Relaxed crystal structures

Bi3SI7 (P3m1), relaxed in r2SCAN+D4:
{"group": "P3m1", "cell": {"a": 8.612, "c": 7.003}, "sites": [["Bi", "3d", 0.1577, 0.8423, 0], ["S", "1a", 0, 0, 0.1953], ["I", "1b", "1/3", "2/3", 0.7271], ["I", "3d", 0.5038, 0.4962, 0.2498], ["I", "3d", 0.8328, 0.1672, 0.7271]]}

BiSI (P3m1), relaxed in r2SCAN+D4:
{"group": "P3m1", "cell": {"a": 4.151, "c": 6.666}, "sites": [["Bi", "1a", 0, 0, 0], ["S", "1b", "1/3", "2/3", 0.2005], ["I", "1c", "2/3", "1/3", 0.6755]]}

BiSbO2I2 (Pmma), relaxed in r2SCAN+D4:
{"group": "Pmma", "cell": {"a": 5.543, "b": 5.573, "c": 9.416}, "sites": [["Bi", "2e", 0.25, 0, 0.1428], ["Sb", "2f", 0.25, 0.5, 0.886], ["O", "4g", 0, 0.2628, 0], ["I", "2e", 0.25, 0, 0.6758], ["I", "2f", 0.25, 0.5, 0.3291]]}

BiSI (Pmmn), relaxed in r2SCAN+D4:
{"group": "Pmmn", "origin": 2, "cell": {"a": 4.228, "b": 5.528, "c": 9.272}, "sites": [["Bi", "2b", 0.25, 0.75, 0.1248], ["S", "2a", 0.25, 0.25, 0.0755], ["I", "2a", 0.25, 0.25, 0.6305]]}

YBiS2I2 (Pmm2), relaxed in r2SCAN+D4:
{"group": "Pmm2", "cell": {"a": 4.201, "b": 5.424, "c": 9.36}, "sites": [["Bi", "1b", 0, 0.5, 0.126], ["Y", "1c", 0.5, 0, 0.8785], ["S", "1a", 0, 0, 0.0656], ["S", "1d", 0.5, 0.5, 0.9251], ["I", "1d", 0.5, 0.5, 0.3685], ["I", "1a", 0, 0, 0.6432]]}

LuBiS2I2 (Pmmn), relaxed in r2SCAN+D4:
{"group": "Pmmn", "origin": 2, "cell": {"a": 4.135, "b": 5.369, "c": 18.734}, "sites": [["Bi", "2b", 0.25, 0.75, 0.0667], ["Lu", "2b", 0.25, 0.75, 0.5552], ["S", "2a", 0.25, 0.25, 0.0342], ["S", "2a", 0.25, 0.25, 0.5361], ["I", "2a", 0.25, 0.25, 0.8103], ["I", "2a", 0.25, 0.25, 0.3298]]}

Bi2Cd2S3I4 (P-3m1), relaxed in r2SCAN+D4:
{"group": "P-3m1", "cell": {"a": 4.138, "c": 23.439}, "sites": [["S", "1a", 0, 0, 0], ["Bi", "2d", "1/3", "2/3", 0.0776], ["S", "2d", "1/3", "2/3", 0.8644], ["I", "2c", 0, 0, 0.2721], ["Cd", "2d", "1/3", "2/3", 0.6524], ["I", "2d", "1/3", "2/3", 0.4233]]}

BiSbS2I2 (Pm), relaxed in r2SCAN:
{"group": "Pm", "cell": {"a": 5.562, "b": 4.204, "c": 9.581, "beta": 88.42}, "sites": [["Bi", "1a", 0.51, 0, 0.124], ["Sb", "1b", 0.0008, 0.5, 0.8736], ["S", "1a", 0.0443, 0, 0.0586], ["S", "1b", 0.5623, 0.5, 0.9306], ["I", "1b", 0.4293, 0.5, 0.3601], ["I", "1a", -0.0904, 0, 0.6482]]}

LaBiS2I2 (Pmm2), relaxed in r2SCAN+D4:
{"group": "Pmm2", "cell": {"a": 4.388, "b": 5.527, "c": 9.403}, "sites": [["Bi", "1b", 0, 0.5, 0.1194], ["La", "1c", 0.5, 0, 0.8592], ["S", "1a", 0, 0, 0.0584], ["S", "1d", 0.5, 0.5, 0.9286], ["I", "1d", 0.5, 0.5, 0.3537], ["I", "1a", 0, 0, 0.6127]]}

AgBiI4 (P2/m), relaxed in r2SCAN+D4:
{"group": "P2/m", "cell": {"a": 7.605, "b": 4.347, "c": 7.472, "beta": 110.13}, "sites": [["Bi", "1a", 0, 0, 0], ["Ag", "1e", 0.5, 0.5, 0], ["I", "2m", 0.742, 0, 0.2384], ["I", "2n", 0.2461, 0.5, 0.2687]]}
